Relaxed structures: In0.9375Ga0.0625As/AlAs0.1875Sb0.8125 on In0.875Al0.125As(001)

Each layer is strained to the substrate's lattice, and an alloy is one quasirandom cell.

Bulk AlAs0.1875Sb0.8125, strained in its (001) plane (AlAs0.1875Sb0.8125), relaxed in r2SCAN+rVV10:
{"group": "C2", "cell": {"a": 12.068, "b": 12.068, "c": 12.206, "beta": 90.0}, "sites": [["Al", "4c", 0.1137, 0.1247, 0.8756], ["Al", "4c", 0.1187, 0.119, 0.3673], ["Al", "4c", 0.1191, 0.8819, 0.1321], ["Al", "4c", 0.1196, 0.8826, 0.6344], ["Al", "4c", 0.1199, 0.3667, 0.1154], ["Al", "4c", 0.1262, 0.6258, 0.8772], ["Al", "4c", 0.1263, 0.3739, 0.6229], ["Al", "4c", 0.1271, 0.6254, 0.3751], ["As", "2a", 0, 0.2444, 0], ["As", "4c", 0.0005, 0.0027, 0.7529], ["Sb", "2a", 0, 0.7548, 0], ["Sb", "2b", 0, 0.2455, 0.5], ["Sb", "2b", 0, 0.7548, 0.5], ["Sb", "4c", 0.0006, 0.4975, 0.2475], ["Sb", "4c", 0.2452, 0.0003, 0.5], ["Sb", "4c", 0.2462, 0.9994, 0.9994], ["Sb", "4c", 0.248, 0.2504, 0.2483], ["Sb", "4c", 0.2481, 0.25, 0.7531]]}

A superlattice of the two layers (24 Al, 29 As, 1 Ga, 23 In and 19 Sb atoms), relaxed in r2SCAN:
96
Lattice="8.5334 0 0 0 8.5334 0 0 0 36.5607" pbc="T T T"
In 0.002 0.087 0.704
In 0.035 4.171 0.666
In 4.269 0.019 0.805
In 4.231 4.247 0.764
As 6.426 4.239 2.221
As 2.108 0.036 2.295
As 6.43 0.026 2.281
As 2.106 4.227 2.298
In 6.404 2.149 3.825
In 2.108 6.4 3.786
In 6.428 6.384 3.762
In 2.13 2.13 3.889
As 4.276 6.396 5.287
As 8.526 6.396 5.338
As 4.295 2.136 5.391
As 8.505 2.136 5.402
In 4.293 4.304 6.886
In 8.509 4.292 6.907
In 4.295 8.495 6.88
In 8.506 8.506 6.902
As 2.139 4.271 8.388
As 2.139 8.529 8.387
As 6.395 4.37 8.482
As 6.395 8.429 8.481
In 2.136 2.136 9.916
In 6.399 2.133 9.911
In 2.135 6.398 9.919
Ga 6.399 6.399 9.914
As 4.371 6.396 11.347
As 8.429 6.396 11.347
As 4.272 2.138 11.443
As 8.53 2.138 11.444
In 4.306 4.293 12.942
In 8.494 4.296 12.948
In 4.29 8.507 12.924
In 8.511 8.504 12.93
As 2.138 4.297 14.434
As 2.138 8.503 14.437
As 6.396 4.277 14.543
As 6.396 8.523 14.488
In 2.134 2.138 15.939
In 6.398 2.105 16.036
In 2.149 6.396 16.01
In 6.387 6.429 16.068
As 0.034 2.117 17.542
As 4.231 2.115 17.551
As 0.026 6.42 17.573
As 4.243 6.417 17.628
Al 0.003 4.262 18.822
Al 0.102 0.009 18.891
Al 4.16 0.032 18.934
Al 4.263 4.235 18.868
As 2.109 0.033 20.364
Sb 6.419 0.03 20.36
Sb 2.112 4.244 20.391
Sb 6.422 4.234 20.418
Al 2.123 6.515 21.773
Al 2.036 2.029 21.877
Al 6.404 6.43 21.9
Al 6.519 2.095 22.005
As 0.052 2.082 23.407
Sb 4.237 2.092 23.392
Sb 0.04 6.431 23.401
Sb 4.222 6.446 23.391
Al 0.028 4.155 24.805
Al 0.099 0.09 24.92
Al 4.248 4.265 24.89
Al 4.156 0.007 25.009
As 2.107 0.018 26.411
Sb 6.416 0.016 26.411
Sb 2.114 4.254 26.425
Sb 6.425 4.251 26.415
Al 2.129 2.025 27.875
Al 2.116 6.514 27.855
Al 6.399 2.114 27.998
Al 6.414 6.421 27.974
Sb 0.041 2.092 29.497
Sb 4.221 2.091 29.494
Sb 0.042 6.448 29.495
Sb 4.224 6.444 29.494
Al 0.035 4.271 30.988
Al 4.232 4.254 31.009
Al 0.101 0.002 31.124
Al 4.157 0.017 31.141
Sb 6.414 4.241 32.534
As 2.114 0.028 32.589
Sb 6.409 0.017 32.583
Sb 2.119 4.254 32.596
Al 2.133 6.517 34.004
Al 2.034 2.034 34.092
Al 6.393 6.387 34.087
Al 6.516 2.136 34.169
As 0.028 2.11 35.56
Sb 4.254 2.114 35.562
Sb 0.022 6.414 35.58
Sb 4.237 6.42 35.597
